Relaxed structures from a DFT study of atomic N adsorbed on TiN(111), with a full layer of O in the places of the next N

They can include metastable forms and reference structures, such as a clean host or a free molecule. Learned potentials proposed many of the starting structures, and made any amorphous part.

A slab (N37O24Ti48), relaxed in rev-vdW-DF2 with the first 48 atoms held:
109
Lattice="10.362 0 0 -5.181 8.9737 0 0 0 26.0364" pbc="T T F"
O 1.727 0 5.007
O 6.908 0 5.007
O -0.863 1.496 5.007
O 4.317 1.496 5.007
O 1.727 2.991 5.007
O 6.908 2.991 5.007
O -0.863 4.487 5.007
O 4.317 4.487 5.007
O -3.454 5.982 5.007
O 1.727 5.982 5.007
O -0.863 7.479 5.007
O 4.317 7.479 5.007
Ti 3.454 0 5.958
Ti 8.635 0 5.958
Ti 0.863 1.496 5.958
Ti 6.045 1.496 5.958
Ti -1.727 2.991 5.958
Ti 3.454 2.991 5.958
Ti 0.863 4.487 5.958
Ti 6.045 4.487 5.958
Ti -1.727 5.982 5.958
Ti 3.454 5.982 5.958
Ti -4.317 7.479 5.958
Ti 0.863 7.479 5.958
N 0 0 7.18
N 5.181 0 7.18
N 2.591 1.496 7.18
N 7.772 1.496 7.18
N 0 2.991 7.18
N 5.181 2.991 7.18
N -2.591 4.487 7.18
N 2.591 4.487 7.18
N 0 5.982 7.18
N 5.181 5.982 7.18
N -2.591 7.479 7.18
N 2.591 7.479 7.18
Ti 1.727 0 8.401
Ti 6.908 0 8.401
Ti -0.863 1.496 8.401
Ti 4.317 1.496 8.401
Ti 1.727 2.991 8.401
Ti 6.908 2.991 8.401
Ti -0.863 4.487 8.401
Ti 4.317 4.487 8.401
Ti -3.454 5.982 8.401
Ti 1.727 5.982 8.401
Ti -0.863 7.479 8.401
Ti 4.317 7.479 8.401
N 0.862 1.491 9.624
N 6.029 1.485 9.612
N 3.463 3.007 9.609
N 8.635 2.982 9.633
N 0.862 4.468 9.611
N 6.061 4.513 9.614
N -1.725 5.973 9.623
N 3.468 6.01 9.614
N 0.856 7.473 9.633
N -1.73 8.97 9.624
N 3.445 8.97 9.623
N -4.308 7.494 9.651
Ti 2.617 1.542 10.798
Ti 7.724 1.471 10.82
Ti 5.216 3.011 10.766
Ti 2.59 4.528 10.766
Ti 0.002 5.929 10.82
Ti 5.136 0.007 10.89
Ti 10.312 0.034 10.861
Ti 0.028 2.956 10.89
Ti -2.58 4.485 10.857
Ti 5.2 6.016 10.859
Ti -2.536 7.453 10.861
Ti 2.583 7.487 10.858
N 1.738 0.02 12.027
N 4.335 1.544 12.009
N 1.76 3.031 12.009
N 4.326 4.501 12.033
N 9.459 1.469 12.069
N 6.895 2.987 12.066
N -0.853 4.455 12.071
N 1.73 5.969 12.066
N 6.907 5.981 12.105
N -0.867 7.43 12.069
N 4.317 7.476 12.105
N 1.694 8.967 12.071
Ti 3.503 3.077 13.076
Ti 8.568 0.016 13.281
N 2.003 0.479 13.294
Ti 5.993 1.505 13.277
Ti -1.684 2.923 13.268
Ti 0.897 4.448 13.278
Ti -1.68 5.933 13.281
Ti -4.3 7.51 13.332
Ti 0.783 7.482 13.268
Ti 6.099 4.486 13.4
Ti 3.426 6.029 13.398
O 7.73 1.49 14.246
O 5.125 2.992 14.225
O 2.618 4.439 14.225
O 0.015 5.944 14.246
O 5.161 5.948 14.248
O 7.765 4.422 14.254
O 2.538 7.44 14.255
O 5.144 0.006 14.376
O 0.023 2.962 14.375
O -2.6 7.201 14.551
O 4.945 8.827 14.552
Ti 0.843 1.308 14.663
Ti -1.878 8.863 14.663
O 2.312 1.014 15.732

A slab (N37O24Ti48), relaxed in vdW-DF2 with the first 48 atoms held:
109
Lattice="10.6041 0 0 -5.3021 9.1834 0 0 0 26.6448" pbc="T T F"
O 1.768 0 5.124
O 7.069 0 5.124
O -0.883 1.531 5.124
O 4.418 1.531 5.124
O 1.768 3.061 5.124
O 7.069 3.061 5.124
O -0.883 4.592 5.124
O 4.418 4.592 5.124
O -3.535 6.122 5.124
O 1.768 6.122 5.124
O -0.883 7.653 5.124
O 4.418 7.653 5.124
Ti 3.534 0 6.098
Ti 8.837 0 6.098
Ti 0.883 1.531 6.098
Ti 6.186 1.531 6.098
Ti -1.768 3.061 6.098
Ti 3.534 3.061 6.098
Ti 0.883 4.592 6.098
Ti 6.186 4.592 6.098
Ti -1.768 6.122 6.098
Ti 3.534 6.122 6.098
Ti -4.418 7.653 6.098
Ti 0.883 7.653 6.098
N 0 0 7.348
N 5.302 0 7.348
N 2.651 1.531 7.348
N 7.953 1.531 7.348
N 0 3.061 7.348
N 5.302 3.061 7.348
N -2.651 4.592 7.348
N 2.651 4.592 7.348
N 0 6.122 7.348
N 5.302 6.122 7.348
N -2.651 7.653 7.348
N 2.651 7.653 7.348
Ti 1.768 0 8.597
Ti 7.069 0 8.597
Ti -0.883 1.531 8.597
Ti 4.418 1.531 8.597
Ti 1.768 3.061 8.597
Ti 7.069 3.061 8.597
Ti -0.883 4.592 8.597
Ti 4.418 4.592 8.597
Ti -3.535 6.122 8.597
Ti 1.768 6.122 8.597
Ti -0.883 7.653 8.597
Ti 4.418 7.653 8.597
N 6.168 1.518 9.832
N 3.542 3.074 9.831
N 0.882 4.57 9.832
N 6.204 4.621 9.837
N 3.55 6.153 9.837
N 0.883 1.522 9.853
N 8.834 3.05 9.855
N -1.768 6.114 9.851
N 0.876 7.645 9.855
N -4.408 7.671 9.885
N -1.774 9.179 9.853
N 3.527 9.179 9.851
Ti 5.347 3.083 11
Ti 2.647 4.642 11
Ti 10.547 0.047 11.131
Ti 7.893 1.498 11.066
Ti 2.675 1.572 11.061
Ti -2.641 4.586 11.109
Ti 0.001 6.054 11.066
Ti 5.325 6.162 11.116
Ti -2.581 7.627 11.131
Ti 2.641 7.659 11.11
Ti 5.244 0.011 11.155
Ti 0.038 3.016 11.155
N 1.78 0.023 12.342
N 9.648 1.502 12.331
N 4.449 1.601 12.268
N 1.813 3.123 12.268
N 7.052 3.056 12.339
N 4.425 4.603 12.296
N 1.771 6.105 12.339
N -0.873 7.575 12.331
N -0.872 4.551 12.35
N 7.07 6.114 12.389
N 4.411 7.65 12.389
N 1.726 9.173 12.35
Ti 3.593 3.163 13.346
Ti 8.759 0.016 13.6
N 2.05 0.491 13.633
Ti 6.125 1.535 13.595
Ti -1.706 2.976 13.569
Ti 0.918 4.542 13.596
Ti -1.715 6.064 13.6
Ti -4.406 7.675 13.647
Ti 0.779 7.664 13.569
Ti 6.253 4.583 13.745
Ti 3.494 6.176 13.744
O 7.896 1.521 14.55
O 5.243 3.067 14.526
O 2.685 4.543 14.526
O 7.947 4.515 14.566
O 0.019 6.068 14.55
O 5.272 6.071 14.562
O 2.587 7.609 14.566
O 5.215 0.009 14.681
O 0.05 2.991 14.681
O -2.639 7.363 14.873
O 5.045 9.049 14.874
Ti 0.862 1.315 15.047
Ti -1.943 9.058 15.047
O 2.341 0.995 16.142

A slab (N37O24Ti48), relaxed in RPBE with the first 48 atoms held:
109
Lattice="10.4686 0 0 -5.2343 9.066 0 0 0 26.3042" pbc="T T F"
O 1.745 0 5.058
O 6.979 0 5.058
O -0.872 1.512 5.058
O 4.361 1.512 5.058
O 1.745 3.022 5.058
O 6.979 3.022 5.058
O -0.872 4.533 5.058
O 4.361 4.533 5.058
O -3.489 6.044 5.058
O 1.745 6.044 5.058
O -0.872 7.555 5.058
O 4.361 7.555 5.058
Ti 3.489 0 6.02
Ti 8.724 0 6.02
Ti 0.872 1.512 6.02
Ti 6.107 1.512 6.02
Ti -1.745 3.022 6.02
Ti 3.489 3.022 6.02
Ti 0.872 4.533 6.02
Ti 6.107 4.533 6.02
Ti -1.745 6.044 6.02
Ti 3.489 6.044 6.02
Ti -4.361 7.555 6.02
Ti 0.872 7.555 6.02
N 0 0 7.254
N 5.234 0 7.254
N 2.617 1.512 7.254
N 7.852 1.512 7.254
N 0 3.022 7.254
N 5.234 3.022 7.254
N -2.617 4.533 7.254
N 2.617 4.533 7.254
N 0 6.044 7.254
N 5.234 6.044 7.254
N -2.617 7.555 7.254
N 2.617 7.555 7.254
Ti 1.745 0 8.487
Ti 6.979 0 8.487
Ti -0.872 1.512 8.487
Ti 4.361 1.512 8.487
Ti 1.745 3.022 8.487
Ti 6.979 3.022 8.487
Ti -0.872 4.533 8.487
Ti 4.361 4.533 8.487
Ti -3.489 6.044 8.487
Ti 1.745 6.044 8.487
Ti -0.872 7.555 8.487
Ti 4.361 7.555 8.487
N 0.871 1.505 9.727
N 6.09 1.5 9.709
N 3.499 3.038 9.706
N 8.722 3.012 9.731
N 0.87 4.513 9.709
N 6.125 4.561 9.712
N -1.744 6.034 9.724
N 3.504 6.074 9.712
N 0.865 7.548 9.732
N -1.749 9.062 9.727
N 3.48 9.062 9.724
N -4.352 7.572 9.754
Ti 7.799 1.482 10.931
Ti 2.647 1.562 10.911
Ti 5.275 3.042 10.868
Ti 2.613 4.578 10.868
Ti 0 5.984 10.931
Ti 5.188 0.008 11.007
Ti 10.413 0.038 10.98
Ti 0.03 2.986 11.007
Ti -2.607 4.529 10.972
Ti 5.255 6.08 10.971
Ti -2.556 7.526 10.98
Ti 2.608 7.563 10.973
N 4.381 1.571 12.127
N 1.786 3.068 12.127
N 4.372 4.55 12.145
N 1.757 0.021 12.168
N 9.545 1.482 12.19
N 6.965 3.018 12.19
N -0.86 4.496 12.198
N 1.747 6.03 12.19
N 6.978 6.042 12.235
N -0.872 7.496 12.19
N 4.36 7.553 12.235
N 1.706 9.058 12.198
Ti 3.552 3.131 13.19
Ti 8.643 0.022 13.417
Ti 6.049 1.526 13.409
Ti -1.693 2.942 13.399
Ti 0.915 4.491 13.409
Ti -1.685 5.985 13.417
Ti 0.778 7.56 13.4
N 2.011 0.464 13.452
Ti -4.348 7.581 13.466
Ti 6.176 4.535 13.552
Ti 3.456 6.105 13.55
O 7.803 1.504 14.39
O 5.179 3.03 14.364
O 2.651 4.488 14.364
O 7.842 4.46 14.404
O 0.018 5.998 14.39
O 5.209 5.999 14.395
O 2.559 7.511 14.404
O 5.167 0.006 14.524
O 0.038 2.966 14.524
O -2.614 7.259 14.717
O 4.976 8.921 14.718
Ti 0.843 1.296 14.836
Ti -1.917 8.934 14.836
O 2.314 0.987 15.922

A slab (N36O24Ti48), relaxed in vdW-DF2 with the first 48 atoms held:
108
Lattice="10.6041 0 0 -5.3021 9.1834 0 0 0 26.6448" pbc="T T F"
O 1.768 0 5.124
O 7.069 0 5.124
O -0.883 1.531 5.124
O 4.418 1.531 5.124
O 1.768 3.061 5.124
O 7.069 3.061 5.124
O -0.883 4.592 5.124
O 4.418 4.592 5.124
O -3.535 6.122 5.124
O 1.768 6.122 5.124
O -0.883 7.653 5.124
O 4.418 7.653 5.124
Ti 3.534 0 6.098
Ti 8.837 0 6.098
Ti 0.883 1.531 6.098
Ti 6.186 1.531 6.098
Ti -1.768 3.061 6.098
Ti 3.534 3.061 6.098
Ti 0.883 4.592 6.098
Ti 6.186 4.592 6.098
Ti -1.768 6.122 6.098
Ti 3.534 6.122 6.098
Ti -4.418 7.653 6.098
Ti 0.883 7.653 6.098
N 0 0 7.348
N 5.302 0 7.348
N 2.651 1.531 7.348
N 7.953 1.531 7.348
N 0 3.061 7.348
N 5.302 3.061 7.348
N -2.651 4.592 7.348
N 2.651 4.592 7.348
N 0 6.122 7.348
N 5.302 6.122 7.348
N -2.651 7.653 7.348
N 2.651 7.653 7.348
Ti 1.768 0 8.597
Ti 7.069 0 8.597
Ti -0.883 1.531 8.597
Ti 4.418 1.531 8.597
Ti 1.768 3.061 8.597
Ti 7.069 3.061 8.597
Ti -0.883 4.592 8.597
Ti 4.418 4.592 8.597
Ti -3.535 6.122 8.597
Ti 1.768 6.122 8.597
Ti -0.883 7.653 8.597
Ti 4.418 7.653 8.597
N 8.829 0.002 9.842
N 6.164 1.525 9.838
N 3.535 3.062 9.844
N 0.889 4.57 9.838
N 6.2 4.613 9.841
N -1.762 6.116 9.842
N 3.546 6.145 9.841
N -4.419 7.652 9.84
N 3.53 0.006 9.851
N 0.891 1.53 9.851
N 8.836 3.06 9.851
N 0.883 7.651 9.851
Ti 5.324 3.093 11.021
Ti 2.667 4.627 11.021
Ti -0.036 0.063 11.106
Ti 7.887 1.515 11.059
Ti -2.633 4.601 11.105
Ti 0.02 6.057 11.059
Ti 5.321 6.155 11.108
Ti -2.578 7.654 11.106
Ti 2.65 7.674 11.106
Ti 5.236 0.028 11.166
Ti 2.6 1.443 11.192
Ti 0.058 3.018 11.166
N -3.579 9.107 12.21
N 9.64 1.542 12.305
N 4.43 1.585 12.306
N 1.808 3.099 12.306
N 7.058 3.08 12.348
N 4.421 4.597 12.317
N 1.789 6.122 12.349
N -0.834 7.589 12.306
N 7.054 0.016 12.351
N -0.862 4.587 12.351
N -3.526 6.135 12.358
N 4.425 7.667 12.358
Ti 3.557 3.099 13.405
Ti -4.336 7.796 13.499
Ti 8.86 0.064 13.574
Ti 6.171 1.543 13.614
Ti -1.695 3.027 13.572
Ti 0.901 4.586 13.614
Ti -1.723 6.175 13.574
Ti 0.818 7.699 13.573
Ti 6.232 4.602 13.787
Ti 3.52 6.167 13.785
O 7.948 1.543 14.551
O 5.283 3.09 14.55
O 2.685 4.589 14.55
O 7.945 4.594 14.555
O 0.012 6.124 14.552
O 5.292 6.104 14.551
O 2.657 7.647 14.556
O 5.308 0.048 14.728
O 10.585 0.008 14.704
O 0.037 3.09 14.727
O -2.635 7.64 14.703
Ti 3.479 0.032 15.252
Ti 0.939 1.498 15.252
O 2.366 1.038 16.347
